Relaxed structures: amorphous SiO2/HfO2 with an oxide layer of 75% B and 25% Sr

Each slab has the added oxide between SiO2 below and HfO2 above. Learned potentials melted, quenched and relaxed it. DFT then relaxed only its middle, for up to 12 steps.

A slab (B6Hf24O107Si24Sr2), relaxed in r2SCAN:
163
Lattice="10.5 0 0 0 10.5 0 0 0 29" pbc="T T F"
O 2.688 8.373 5.303
O 5.634 8.903 5.342
O 8.114 7.74 5.4
O 8.917 5.226 5.635
O 0.233 7.231 5.624
O 9.83 2.774 5.847
O 2.514 5.866 5.972
Si 4.132 8.754 6.004
O 1.936 1.716 6.123
O 7.098 3.295 6.051
Si 9.237 6.753 6.063
Si 1.753 7.309 6.15
Si 7.04 8.724 6.146
O 4.581 2.198 6.312
Si 8.638 3.799 6.348
O 4.945 4.82 6.293
O 7.721 10.191 6.366
O 3.812 10.216 6.612
O 10.269 0.332 6.719
Si 0.407 1.832 6.674
Si 5.612 3.394 6.716
Si 3.354 1.25 6.824
Si 3.883 5.871 6.868
O 4.424 7.41 6.892
Si 8.854 0.055 7.478
O 9.16 6.843 7.686
O 6.888 8.104 7.668
O 1.863 7.658 7.769
O 8.757 3.938 7.975
O 0.353 2.418 8.213
O 8.46 1.379 8.328
O 5.71 3.415 8.321
O 3.043 1.366 8.392
O 3.432 5.638 8.423
Si 8.254 7.881 8.54
O 9.001 9.326 8.523
Si 9.342 2.672 8.806
Si 2.546 6.866 9.048
Si 3.071 1.831 9.941
Si 5.377 3.852 9.875
O 1.382 6.284 9.982
O 7.973 7.367 10.022
O 3.632 7.567 10.03
O 5.382 5.477 10.092
O 3.958 3.166 10.163
O 1.595 2.231 10.448
O 9.469 2.804 10.383
O 3.682 0.595 10.784
Si 4.502 6.544 10.956
O 6.38 3.379 11.109
Si 0.353 2.861 11.237
O 8.246 5.12 11.42
Si 8.498 6.72 11.399
Si 0.826 5.986 11.459
O 0.59 4.413 11.612
O 10.049 6.97 11.595
O 5.473 7.452 11.891
O 3.59 5.662 11.964
Si 7.155 4.254 12.252
Si 3.542 0.239 12.371
O 0.103 1.964 12.545
B 6.407 6.773 12.59
O 7.669 7.309 12.67
O 2.928 9.346 12.727
O 1.604 6.496 12.787
O 2.678 1.5 12.977
O 6.213 5.44 12.987
O 5.003 0.548 13.109
B 2.942 6.19 13.081
O 7.75 3.428 13.496
Si 1.242 1.665 13.659
O 3.405 6.465 14.277
Sr 1.535 8.444 14.29
O 0.862 0.359 14.524
O 1.337 3.025 14.537
Si 5.274 1.137 14.556
O 6.816 1.436 14.805
Si 7.748 2.767 15.019
O 4.499 2.524 15.201
O 9.138 2.073 15.424
O 9.719 9.061 15.395
Sr 4.914 5.037 15.456
O 4.572 0.383 15.857
B 1.17 3.161 15.873
Hf 10.084 0.48 16.116
O 7.181 3.857 16.107
B 4.252 1.668 16.311
O 1.21 4.401 16.397
O 6.783 8.353 16.54
O 1.065 1.988 16.646
Hf 8.739 8.273 16.877
O 5.601 6.451 17.349
O 3.865 2.017 17.535
B 6.002 7.751 17.45
O 8.778 10.141 17.617
O 3.984 4.516 17.737
O 0.062 7.566 17.726
O 0.73 10.208 17.781
O 8.342 6.387 17.871
O 2.858 6.894 17.926
O 9.165 3.355 18.068
Hf 2.042 5.03 18.053
O 3.148 10.023 18.136
Hf 7.546 4.518 18.168
Hf 2.013 1.282 18.379
Hf 1.808 8.504 18.515
O 5.531 8.324 18.654
O 6.528 2.704 18.876
O 1.775 3.219 18.895
O 6.239 0.42 19.147
Hf 4.54 6.475 19.222
B 7.041 1.484 19.281
Hf 4.5 3.344 19.322
O 0.573 5.333 19.425
O 5.87 4.961 19.485
Hf 9.624 6.775 19.499
Hf 4.576 9.998 19.532
Hf 9.713 10.157 19.5
Hf 10.285 3.38 19.628
O 0.409 1.343 19.71
O 8.279 1.354 19.911
O 8.496 8.479 19.918
O 3.51 1.401 19.954
O 8.605 4.929 20.001
O 3.287 4.995 20.01
O 3.337 8.324 20.019
O 0.542 8.585 19.991
O 4.45 3.195 21.628
O 9.701 3.187 21.63
O 4.456 6.687 21.628
O 9.705 6.69 21.627
O 4.455 10.185 21.631
O 9.704 10.187 21.63
O 1.925 3.188 21.825
O 7.175 3.188 21.824
O 1.931 6.69 21.82
O 7.18 6.689 21.827
O 1.928 10.189 21.825
O 7.178 10.187 21.822
Hf 3.041 1.439 22.114
Hf 8.292 1.438 22.114
Hf 3.044 4.939 22.112
Hf 8.292 4.939 22.113
Hf 3.047 8.439 22.114
Hf 8.296 8.438 22.115
Hf 0.455 3.187 23.214
Hf 5.704 3.188 23.211
Hf 0.462 6.688 23.209
Hf 5.709 6.688 23.214
Hf 0.459 10.186 23.213
Hf 5.712 10.187 23.212
O 1.605 1.437 23.641
O 4.415 1.444 23.583
O 6.855 1.437 23.637
O 9.664 1.439 23.587
O 1.605 4.939 23.635
O 4.412 4.941 23.588
O 6.854 4.937 23.638
O 9.665 4.941 23.584
O 1.611 8.437 23.637
O 4.42 8.438 23.588
O 6.861 8.44 23.639
O 9.671 8.44 23.587

A slab (B6Hf24O107Si24Sr2), relaxed in r2SCAN:
163
Lattice="10.5 0 0 0 10.5 0 0 0 29" pbc="T T F"
O 8.064 9.692 5.349
O 6.904 7.275 5.59
O 8.141 2.042 5.79
O 1.685 6.778 5.86
O 9.667 7.594 5.865
O 1.143 9.414 5.854
O 4.306 6.373 5.987
Si 8.178 8.204 6.054
O 1.596 1.596 6.168
O 2.412 4.269 6.228
Si 8.206 0.493 6.344
Si 0.683 7.931 6.388
O 10.346 3.455 6.543
Si 2.838 5.842 6.514
Si 5.647 7.048 6.643
Si 0.858 0.258 6.736
Si 1.409 3.101 6.801
O 9.749 0.4 6.858
Si 8.802 3.103 6.867
O 8.108 4.556 7.042
O 6.993 0.261 7.439
O 5.395 8.51 7.372
O 7.948 8.412 7.675
O 6.148 6.028 7.791
O 0.767 7.976 8.018
O 2.857 6.079 8.108
Si 6.639 9.309 8.107
O 8.52 2.298 8.263
O 1.36 10.481 8.259
O 1.627 2.932 8.388
Si 7.375 5.182 8.359
Si 2.246 4.621 8.98
Si 0.899 9.18 9.109
O 6.852 3.969 9.293
O 8.32 6.044 9.397
O 0.803 4.864 9.632
Si 7.899 2.765 9.678
O 6.467 9.045 9.675
O 9.871 9.63 9.665
O 3.481 4.743 10.025
O 6.961 1.615 10.302
O 4.307 7.576 10.346
O 1.693 8.833 10.469
O 9.237 3.175 10.555
Si 0.05 4.117 10.886
Si 3.783 6.108 10.931
Si 5.502 8.572 10.935
Si 8.627 6.302 10.996
Si 9.182 9.46 11.124
O 8.861 7.887 11.272
O 9.926 5.473 11.505
O 5.311 10.144 11.491
Si 6.558 0.712 11.591
O 1.186 3.237 11.717
O 2.358 6.33 11.656
O 7.977 10.36 11.773
O 4.818 5.61 12.014
O 7.503 5.678 11.952
Si 1.285 9.001 12.037
O 6.142 7.736 12.123
O 10.431 9.931 12.145
O 6.135 1.781 12.745
O 3.791 3.198 12.742
Si 6.166 6.078 12.781
Si 2.238 2.718 12.884
O 0.686 7.741 12.871
O 2.623 9.357 12.865
O 2.344 1.112 12.981
Si 1.694 6.502 13.11
Si 5.284 3.021 13.43
B 2.937 0.009 13.529
O 6.138 4.38 13.598
O 0.848 5.221 13.59
O 2.803 6.823 14.227
O 1.63 3.153 14.34
O 6.193 6.717 14.331
B 1.18 4.4 14.632
B 6.326 8.103 14.61
O 7.422 8.793 14.565
Sr 9.485 9.709 14.593
O 3.675 10.494 14.681
O 5.033 2.471 14.98
O 5.153 8.633 15.232
B 4.455 9.775 15.565
O 3.985 4.435 15.745
O 0.668 0.668 15.826
O 1.194 4.936 15.88
O 0.871 8.734 15.899
B 4.308 3.123 15.959
Hf 2.994 6.115 16.021
Sr 6.506 4.946 16.124
B 1.204 10.007 16.276
O 4.548 10.118 16.902
O 4.214 2.552 17.179
O 4.389 6.848 17.215
O 6.953 2.813 17.45
O 7.107 6.87 17.436
O 9.69 3.11 17.465
O 1.89 10.09 17.497
O 9.804 6.502 17.576
O 6.964 10.073 17.621
O 1.865 6.556 17.672
O 9.791 9.978 17.683
O 1.679 3.033 17.751
Hf 5.797 8.321 17.795
Hf 5.784 1.268 17.866
Hf 0.338 1.429 17.864
Hf 0.416 4.744 17.939
Hf 0.338 8.19 17.983
O 4.143 4.767 18.991
Hf 3.133 3.07 19.088
Hf 8.2 3.12 19.064
Hf 8.246 6.479 19.097
Hf 8.357 10.038 19.143
O 4.234 1.212 19.238
Hf 3.25 6.511 19.171
O 4.243 8.422 19.175
Hf 3.021 10.074 19.171
O 9.38 1.359 19.293
O 9.466 4.766 19.348
O 9.395 8.236 19.418
O 1.628 1.197 19.547
O 6.876 1.309 19.579
O 1.683 4.849 19.583
O 6.997 4.816 19.557
O 6.866 8.3 19.558
O 1.668 8.355 19.551
O 2.808 3.055 21.221
O 8.063 3.051 21.23
O 8.063 6.545 21.226
O 2.812 6.551 21.221
O 2.808 10.048 21.221
O 8.057 10.054 21.228
O 0.283 3.055 21.426
O 5.533 3.051 21.415
O 0.284 6.554 21.418
O 5.535 6.551 21.423
O 0.277 10.051 21.413
O 5.531 10.054 21.423
Hf 1.393 1.301 21.701
Hf 6.648 1.303 21.712
Hf 1.398 4.805 21.707
Hf 6.65 4.8 21.709
Hf 1.397 8.305 21.703
Hf 6.646 8.302 21.709
Hf 4.06 3.05 22.805
Hf 9.311 3.052 22.816
Hf 4.06 6.55 22.809
Hf 9.313 6.551 22.811
Hf 4.057 10.051 22.808
Hf 9.311 10.05 22.81
O 2.761 1.301 23.174
O 5.202 1.306 23.233
O 8.014 1.305 23.189
O 10.456 1.297 23.229
O 2.762 4.806 23.184
O 5.204 4.797 23.228
O 8.014 4.801 23.187
O 10.458 4.806 23.234
O 2.764 8.303 23.178
O 5.205 8.3 23.234
O 8.017 8.301 23.18
O 10.459 8.304 23.231

A slab (B6Hf24O107Si24Sr2), relaxed in r2SCAN:
163
Lattice="10.5 0 0 0 10.5 0 0 0 29" pbc="T T F"
O 3.106 8.949 5.264
O 0.48 10.253 5.293
O 5.95 8.423 5.415
O 4.925 0.256 5.744
Si 4.584 9.181 5.941
O 8.492 9.428 5.851
O 8.967 1.576 5.993
Si 1.683 9.349 5.987
O 7.892 6.78 6.09
Si 9.61 0.079 6.171
Si 7.364 8.308 6.259
O 0.907 7.991 6.38
O 6.48 2.259 6.507
O 8.209 4.13 6.683
O 10.202 5.732 6.802
Si 5.309 1.259 6.948
Si 8.014 2.541 6.915
Si 8.597 5.654 7.034
O 3.987 2.076 7.317
O 2.145 10.183 7.299
Si 0.682 6.831 7.458
O 4.511 8.769 7.536
O 10.131 0.107 7.728
O 2.105 6.207 7.83
O 7.072 8.589 7.842
O 5.833 0.377 8.211
Si 1.116 0.447 8.292
O 1.533 2.036 8.277
O 8.243 2.182 8.487
Si 3.064 2.583 8.515
Si 5.747 9.278 8.481
O 3.358 4.165 8.582
O 8.265 6.064 8.584
O 0.012 7.313 8.863
Si 2.675 5.5 9.15
Si 9.138 6.847 9.675
O 1.317 10.236 9.749
O 3.755 6.524 9.799
O 3.548 1.986 9.954
Si 7.888 2.531 10.03
O 5.633 9.009 10.019
O 1.692 5.012 10.335
O 7.275 4.058 10.386
O 7.946 7.684 10.392
O 6.899 1.464 10.792
O 9.803 6.036 10.887
Si 6.573 8.21 11.062
O 9.062 2.783 11.204
Si 1.828 9.782 11.24
Si 3.815 7.165 11.299
O 2.931 8.552 11.271
Si 3.349 1.915 11.565
O 5.413 7.254 11.71
O 2.442 0.627 11.9
Si 8.009 3.906 11.879
Si 2.119 4.812 11.901
O 2.722 3.324 12.111
O 0.533 9.319 12.1
O 7.157 9.266 12.078
O 4.765 1.687 12.309
Si 6.359 1.737 12.336
O 3.161 6.015 12.27
Si 9.96 5.897 12.481
O 6.891 3.209 12.825
O 0.785 5.022 12.793
O 8.651 4.998 12.864
O 9.899 7.276 13.274
O 7.021 0.828 13.508
Si 10.386 8.819 13.515
Si 7.45 9.763 13.563
O 9.035 9.668 13.88
O 4.172 8.402 14.424
O 6.521 8.911 14.521
O 0.924 8.9 14.721
B 5.41 8.214 14.894
O 2.869 0.425 15.05
Hf 2.653 8.88 15.685
B 3.968 0.62 15.76
O 4.869 1.689 15.854
O 5.615 7.249 15.9
O 2.584 6.764 16.007
Sr 8.466 2.736 16.063
Sr 4.572 4.926 16.606
O 0.982 4.985 16.614
O 4.303 10.038 16.625
O 6.897 4.32 16.782
B 1.704 6.127 16.808
O 6.977 1.035 16.936
B 5.689 1.428 16.973
B 6.417 7.595 16.995
O 7.285 8.584 17.026
O 2.137 9.164 17.752
O 1.579 6.579 18.139
O 6.129 6.787 18.115
O 9.416 0.954 18.19
O 5.072 1.591 18.204
O 9.18 3.643 18.184
O 9.168 6.127 18.448
O 9.466 8.947 18.357
Hf 7.705 10.04 18.391
O 2.168 1.085 18.47
Hf 0.34 4.869 18.594
Hf 7.429 4.94 18.58
Hf 0.544 10.181 18.72
Hf 3.85 10.22 18.663
O 2.713 4.178 18.823
O 5.219 4.33 18.935
O 5.746 9.538 18.87
B 3.92 4.544 19.642
Hf 9.169 2.217 19.793
Hf 2.193 7.353 19.892
Hf 9.311 7.542 19.872
Hf 5.865 7.772 19.948
O 3.806 8.525 19.895
Hf 2.256 2.419 19.957
Hf 5.661 2.454 19.98
O 0.445 3.342 19.951
O 7.446 3.433 19.975
O 7.444 0.93 20.134
O 0.673 8.657 20.106
O 7.655 8.703 20.083
O 3.829 5.899 20.24
O 0.366 0.845 20.372
O 3.964 0.905 20.368
O 0.465 6.062 20.358
O 7.351 6.203 20.351
O 3.955 3.456 20.636
O 2.185 1.998 21.995
O 5.686 1.998 21.999
O 9.187 1.999 21.999
O 2.188 7.25 22.005
O 5.686 7.246 22.002
O 9.19 7.25 22.002
O 2.19 4.722 22.194
O 5.689 4.719 22.196
O 9.19 4.723 22.199
O 2.19 9.971 22.197
O 5.69 9.969 22.193
O 9.188 9.971 22.195
Hf 0.438 0.585 22.48
Hf 3.94 0.584 22.479
Hf 7.44 0.585 22.482
Hf 0.439 5.838 22.486
Hf 3.94 5.836 22.484
Hf 7.439 5.834 22.484
Hf 2.189 3.247 23.581
Hf 5.688 3.247 23.585
Hf 9.189 3.247 23.585
Hf 2.188 8.5 23.589
Hf 5.689 8.498 23.586
Hf 9.188 8.499 23.586
O 3.938 1.952 23.95
O 0.438 1.952 23.952
O 7.439 1.951 23.956
O 0.442 4.393 24.009
O 3.939 4.393 24.009
O 7.437 4.393 24.011
O 0.438 7.204 23.96
O 3.94 7.202 23.958
O 7.439 7.203 23.955
O 0.438 9.646 24.009
O 3.94 9.645 24.01
O 7.437 9.644 24.01

A slab (B6Hf24O107Si24Sr2), relaxed in r2SCAN:
163
Lattice="10.5 0 0 0 10.5 0 0 0 29" pbc="T T F"
O 5.563 3.87 5.357
O 8.309 4.967 5.371
O 2.836 3.386 5.591
O 0.028 6.51 5.63
O 0.514 9.245 5.746
O 0.252 3.848 5.854
O 1.137 1.319 6.049
Si 7.028 4.199 6.059
Si 9.777 5.136 6.093
Si 4.324 3.213 6.233
O 6.629 0.207 6.251
O 9.182 0.542 6.27
O 7.637 2.713 6.267
Si 1.472 2.885 6.327
O 4.456 1.588 6.362
O 4.326 9.26 6.41
Si 0.607 7.782 6.46
Si 0.201 0.11 6.582
Si 5.103 0.162 6.803
Si 7.81 1.194 6.767
O 2.194 7.564 6.779
Si 3.623 8.075 7.349
O 6.644 5.121 7.354
O 4.559 6.758 7.563
O 4.365 4.037 7.655
O 9.522 5.233 7.68
O 10.154 7.907 7.784
O 1.792 2.909 7.919
Si 5.218 5.362 8.122
O 0.399 10.289 8.203
O 5.194 0.178 8.411
O 7.838 1.337 8.368
O 3.38 8.829 8.775
Si 10.381 8.952 9.016
O 10.144 2.046 9.162
Si 0.959 2.961 9.329
Si 9.448 4.993 9.261
O 8.314 3.845 9.422
Si 8.572 2.232 9.487
Si 4.425 9.818 9.532
O 0.437 4.466 9.668
O 5.311 5.309 9.735
O 8.959 8.939 9.855
O 9.129 6.265 10.218
O 0.635 8.132 10.239
O 5.493 9.003 10.447
O 3.646 0.355 10.513
O 1.699 2.423 10.648
Si 9.601 7.707 10.761
O 8.129 1.796 10.962
Si 5.061 4.486 11.124
O 5.929 3.152 11.318
O 3.507 4.087 11.268
B 3.931 0.614 11.815
Si 2.555 2.953 11.904
Si 7.393 2.812 12.023
Si 5.891 9.185 12.011
O 7.431 9.557 12.212
O 8.104 4.147 12.404
O 5.32 5.516 12.361
O 9.345 7.809 12.352
O 3.37 1.65 12.492
O 4.756 10.275 12.553
B 4.846 6.747 12.732
O 5.757 7.781 12.792
O 3.531 7.068 13.114
O 1.743 3.553 13.15
Si 8.622 9.049 13.219
O 7.116 1.807 13.286
O 9.562 10.323 13.454
Sr 8.59 5.71 13.937
O 9.931 2.89 14.07
B 3.028 6.687 14.337
Si 0.804 3.689 14.475
Si 6.749 1.038 14.625
O 8.264 8.284 14.616
O 6.257 9.995 14.607
O 0.431 5.249 14.809
O 3.139 5.351 14.753
Hf 10.001 1.111 14.885
O 1.288 10.488 15.025
O 5.432 1.821 15.241
O 2.415 7.569 15.158
Sr 3.846 10.172 15.207
B 4.232 5.027 15.518
O 8.071 0.859 15.587
O 5.107 6.053 15.719
O 1.231 2.865 15.803
O 4.372 3.756 15.972
O 7.36 5.359 16.093
B 5.379 2.838 16.159
Hf 1.063 6.479 16.348
Hf 7.311 9.168 16.269
B 6.296 6.166 16.425
Si 1.034 9.993 16.551
O 0.46 8.493 16.706
O 10.355 0.591 16.933
O 6.521 7.44 16.979
O 9.711 6.281 17.133
O 5.742 10.058 17.148
O 6.2 2.858 17.217
O 2.031 5.039 17.345
O 2.412 10.259 17.37
O 9.42 3.407 17.588
O 8.702 9.368 17.758
Hf 0.805 3.31 17.857
Hf 8.208 4.988 17.941
O 6.064 5.32 18.206
Hf 9.798 7.81 18.573
O 1.184 7.106 18.735
Hf 9.484 0.535 18.889
Hf 5.913 0.086 19.03
O 0.909 1.617 18.999
O 4.391 1.64 18.974
Hf 5.678 3.442 19.031
O 7.606 1.142 19.111
O 8.195 6.652 19.132
Hf 2.73 0.557 19.201
Hf 2.513 5.743 19.234
O 4.127 6.947 19.178
Hf 6.047 7.045 19.395
O 0.179 9.49 19.529
O 7.515 3.925 19.64
O 3.947 4.214 19.648
O 0.866 4.33 19.561
O 6.938 8.947 19.578
O 4.053 9.643 19.651
O 2.277 0.244 21.242
O 5.782 0.241 21.241
O 9.281 0.245 21.243
O 2.287 5.494 21.256
O 5.785 5.493 21.256
O 9.288 5.498 21.262
O 2.281 2.967 21.447
O 5.784 2.966 21.444
O 2.286 8.214 21.439
O 5.784 8.212 21.44
O 9.285 8.217 21.448
O 9.284 2.97 21.45
Hf 0.534 4.085 21.743
Hf 4.034 4.082 21.736
Hf 7.534 4.084 21.741
Hf 0.536 9.332 21.724
Hf 4.035 9.33 21.722
Hf 7.533 9.33 21.726
Hf 2.281 1.492 22.83
Hf 5.782 1.492 22.829
Hf 9.281 1.492 22.831
Hf 2.288 6.747 22.837
Hf 5.785 6.746 22.838
Hf 9.287 6.749 22.844
O 0.529 0.197 23.199
O 4.032 0.199 23.194
O 7.531 0.198 23.198
O 0.542 5.451 23.219
O 4.037 5.451 23.21
O 7.535 5.451 23.216
O 0.532 2.639 23.265
O 4.032 2.64 23.259
O 7.531 2.639 23.263
O 0.539 7.895 23.258
O 4.036 7.896 23.258
O 7.533 7.894 23.259

A slab (B6Hf24O107Si24Sr2), relaxed in r2SCAN:
163
Lattice="10.5 0 0 0 10.5 0 0 0 29" pbc="T T F"
O 8.124 0.929 5.385
O 7.974 6.078 5.529
O 9.106 3.44 5.585
O 7.489 8.835 5.602
O 5.513 0.102 5.698
O 0.269 1.223 5.657
Si 9.298 1.867 6.023
Si 7.098 10.354 6.046
O 2.879 0.58 6.197
O 4.642 2.486 6.29
Si 8.251 4.642 6.307
O 5.643 7.14 6.322
Si 7.268 7.373 6.282
O 6.774 4.021 6.507
O 4.247 4.987 6.544
O 1.047 9.253 6.461
Si 1.318 0.357 6.577
Si 4.408 0.924 6.581
O 2.831 7.26 6.641
Si 5.257 3.793 6.976
Si 4.265 6.544 6.964
Si 1.547 7.996 7.368
O 9.171 1.807 7.643
O 7.22 0.104 7.658
O 9.016 5.047 7.696
O 0.276 7.023 7.65
O 8.074 7.434 7.716
O 1.049 0.831 8.114
O 4.71 0.629 8.171
Si 9.333 6.546 8.27
O 5.75 8.758 8.475
O 5.366 3.629 8.588
O 4.401 6.579 8.586
Si 6.03 10.327 8.712
Si 10.263 1.562 8.795
O 2.059 8.61 8.775
O 2.837 3.448 9.148
O 0.188 3.038 9.291
Si 5.16 7.665 9.49
Si 4.312 3.557 9.847
O 9.384 6.691 9.877
O 9.878 0.567 10.001
O 7.837 2.423 10.074
Si 1.509 3.491 10.054
O 6.317 6.934 10.299
Si 2.585 8.779 10.265
O 6.368 10.478 10.287
B 7.675 3.551 10.511
O 1.318 5.018 10.502
O 4.151 8.453 10.472
O 2.305 10.291 10.729
O 4.545 2.233 10.783
O 7.507 4.725 11.011
O 4.303 4.762 10.954
O 1.835 7.629 11.082
O 1.73 2.459 11.288
Si 9.432 7.268 11.406
O 9.765 8.836 11.367
Si 9.738 10.443 11.476
Si 6.849 6.121 11.566
Si 1.442 6.178 11.585
Si 6.746 0.033 11.849
Si 1.921 0.937 11.796
O 8.311 0.36 12.099
O 8.046 6.993 12.177
O 0.007 6.402 12.255
O 0.483 0.475 12.404
Si 4.539 2.008 12.403
O 5.99 1.272 12.635
O 2.631 5.685 12.623
Si 4.34 4.98 12.678
O 5.764 5.788 12.673
O 6.265 9.209 12.682
O 3.232 1.048 12.798
O 4.403 3.424 13.16
B 2.859 6.449 13.882
B 6.593 8.913 14.028
O 2.409 7.655 14.131
O 4.002 5.772 14.279
O 7.652 9.711 14.521
O 7.638 3.115 14.569
O 9.754 4.29 14.809
O 5.896 8.068 14.802
B 8.949 3.197 14.896
Hf 6.921 1.245 14.992
O 5.093 1.18 15.107
O 1.124 5.718 15.063
O 0.556 9.309 15.193
Sr 3.135 10.275 15.24
O 9.508 1.963 15.336
B 0.484 4.576 15.43
O 9.516 7.481 16.002
Hf 1.13 7.572 15.958
Hf 9.175 9.501 16.006
Hf 4.769 6.844 16.103
O 1.001 3.766 16.398
O 3.233 7.997 16.54
O 7.666 0.593 16.702
B 9.674 1.782 16.702
O 10.245 0.565 17.029
O 4.212 5.177 16.985
O 3.866 0.003 17.461
O 9.357 2.709 17.647
O 7.684 5.261 17.567
O 8.068 8.802 17.6
O 0.423 6.053 17.803
Hf 8.778 6.883 17.811
O 0.778 8.712 17.858
O 5.323 7.297 17.991
Hf 0.74 3.818 18.357
Hf 4.077 8.941 18.548
O 1.517 1.991 18.607
Hf 7.54 0.077 18.736
O 6.805 1.967 18.717
Hf 0.768 0.17 18.842
Hf 7.719 3.742 18.822
Sr 4.207 1.966 18.919
Hf 4.232 5.649 18.899
O 2.944 7.227 19.171
O 2.519 4.479 19.335
Hf 0.893 7.249 19.341
O 5.844 9.741 19.392
O 9.562 4.303 19.505
O 5.829 4.437 19.454
O 2.446 9.786 19.548
O 9.418 10.272 19.487
O 9.445 7.379 19.558
O 0.721 0.62 21.104
O 4.221 0.627 21.101
O 7.721 0.627 21.103
O 0.724 5.87 21.108
O 4.221 5.879 21.105
O 7.72 5.88 21.108
O 0.723 3.344 21.298
O 4.222 3.352 21.301
O 7.725 3.354 21.296
O 0.721 8.594 21.289
O 4.222 8.601 21.303
O 7.721 8.601 21.301
Hf 2.471 4.466 21.591
Hf 5.973 4.47 21.586
Hf 9.475 4.468 21.59
Hf 2.47 9.714 21.582
Hf 5.971 9.718 21.588
Hf 9.472 9.717 21.584
Hf 0.721 1.877 22.689
Hf 4.22 1.879 22.687
Hf 7.722 1.883 22.685
Hf 0.722 7.132 22.687
Hf 4.221 7.129 22.692
Hf 7.721 7.133 22.692
O 2.47 0.584 23.054
O 5.968 0.589 23.058
O 9.47 0.587 23.056
O 2.469 3.026 23.119
O 5.974 3.03 23.111
O 9.472 3.029 23.116
O 2.474 5.837 23.062
O 5.97 5.839 23.06
O 9.472 5.839 23.061
O 2.466 8.279 23.113
O 5.972 8.281 23.12
O 9.475 8.281 23.112

A slab (B6Hf24O107Si24Sr2), relaxed in r2SCAN:
163
Lattice="10.5 0 0 0 10.5 0 0 0 29" pbc="T T F"
O 7.371 4.934 5.389
O 4.651 5.591 5.361
O 1.428 1.684 5.636
O 9.384 2.866 5.631
O 2.756 3.813 5.597
O 6.246 7.569 5.576
O 9.777 0.232 5.901
Si 6.162 5.963 5.878
O 4.251 1.66 6.063
Si 10.389 1.69 6.205
O 6.855 2.518 6.241
Si 8.045 3.649 6.217
Si 3.29 5.213 6.18
O 2.093 6.323 6.192
O 6.211 10.37 6.202
Si 2.782 2.344 6.285
O 8.3 8.687 6.349
O 0.492 8.458 6.539
Si 6.706 8.83 6.522
Si 5.757 1.38 6.676
Si 9.676 9.382 6.784
Si 1.117 7.121 7.231
O 6.214 5.723 7.484
O 8.59 4.231 7.657
O 3.717 4.89 7.71
O 10.267 6.33 7.716
O 10.495 1.789 7.836
O 2.528 2.356 7.904
O 6.161 8.542 8.018
O 5.701 1.542 8.289
O 9.468 9.701 8.355
O 0.676 4.146 8.521
Si 9.78 4.975 8.483
Si 5.046 5.304 8.515
O 2.06 7.514 8.502
Si 1.121 2.605 8.678
O 5.469 4.017 9.339
O 4.8 6.653 9.368
Si 5.642 8.035 9.426
Si 10.409 0.097 9.531
Si 5.443 2.434 9.597
O 0.926 1.485 9.871
O 9.34 5.157 10.038
Si 1.587 7.949 10.045
O 4.719 9.268 9.965
O 0.953 9.43 9.954
O 4.065 1.978 10.318
O 6.802 7.77 10.537
O 9.213 0.405 10.559
O 6.644 2.238 10.657
O 0.551 6.914 10.724
O 2.797 8.031 11.128
Si 10.252 5.637 11.321
Si 3.953 9.119 11.383
O 0.807 4.439 11.705
Si 3.731 1.561 11.848
O 3.55 4.867 11.808
O 3.334 10.493 11.949
Si 6.731 8.339 12.049
Si 8.736 0.277 12.076
O 7.515 9.73 12.09
Si 6.572 2.337 12.264
O 2.492 2.458 12.362
Si 2.219 4.058 12.392
O 5.136 8.646 12.434
O 9.373 5.954 12.632
O 7.977 1.627 12.672
O 5.129 1.709 12.707
O 6.752 3.782 12.94
O 9.875 0.222 13.182
B 3.746 5.248 13.162
O 7.326 7.429 13.193
O 2.584 4.732 13.845
O 4.753 5.819 13.775
Si 8.456 6.488 13.902
B 7.365 3.991 14.143
O 7.531 5.287 14.56
Hf 9.121 1.36 14.704
O 7.307 0.372 15.042
O 7.936 3.078 14.978
Sr 5.151 9.463 14.973
O 9.182 7.082 15.157
O 0.037 2.336 15.616
B 7.958 9.874 15.728
O 5.534 3.691 15.849
Hf 4.718 5.589 15.827
O 3.867 7.417 15.884
O 9.333 10.193 15.895
O 7.308 8.752 16.055
O 4.235 1.107 16.238
B 0.529 2.557 16.891
Hf 7.339 4.048 16.963
O 3.449 4.716 17.102
O 6.25 6.066 17.087
Hf 8.354 7.24 17.11
B 4.708 0.413 17.294
O 1.896 9.367 17.278
O 0.729 3.784 17.43
O 4.725 9.538 17.395
Hf 4.41 2.865 17.469
O 0.819 1.398 17.606
Hf 3.151 7.975 17.621
O 8.697 5.337 17.747
Hf 0.016 9.961 17.689
O 9.983 8 17.788
O 8.343 2.81 18.049
O 5.256 1.06 18.358
O 5.82 3.882 18.399
O 1.967 6.633 18.404
O 8.666 10.267 18.385
O 2.909 2.735 18.807
Hf 1.974 4.689 18.795
O 7.43 8.222 18.754
O 4.654 7.631 19.097
B 7.824 9.513 19.059
Hf 5.539 5.738 19.425
Hf 9.157 3.942 19.47
Hf 5.226 9.584 19.473
Hf 1.613 1.389 19.641
O 0.543 10.149 19.721
O 0.202 2.65 19.938
O 0.247 5.169 19.92
O 3.77 5.046 19.959
Sr 0.308 7.587 20.033
O 3.523 10.271 20.036
O 7.358 5.021 20.066
O 7.071 10.123 20.059
O 1.97 1.166 21.675
O 5.465 1.165 21.669
O 8.974 1.168 21.667
O 1.971 6.415 21.671
O 5.468 6.415 21.671
O 8.972 6.418 21.669
O 1.969 3.893 21.865
O 5.466 3.894 21.86
O 8.968 3.896 21.862
O 1.971 9.141 21.863
O 5.467 9.144 21.867
O 8.97 9.147 21.863
Hf 0.218 5.012 22.154
Hf 3.717 5.013 22.156
Hf 7.217 5.013 22.154
Hf 0.222 10.264 22.156
Hf 3.718 10.262 22.16
Hf 7.218 10.261 22.154
Hf 5.466 2.427 23.25
Hf 8.968 2.426 23.249
Hf 1.968 2.428 23.256
Hf 1.969 7.677 23.254
Hf 5.468 7.676 23.255
Hf 8.97 7.679 23.251
O 0.219 1.138 23.626
O 3.72 1.139 23.629
O 7.219 1.137 23.62
O 0.219 6.389 23.623
O 3.718 6.388 23.626
O 7.22 6.388 23.623
O 0.216 3.579 23.68
O 3.718 3.58 23.682
O 7.215 3.577 23.676
O 0.219 8.831 23.681
O 3.717 8.829 23.687
O 7.219 8.829 23.68
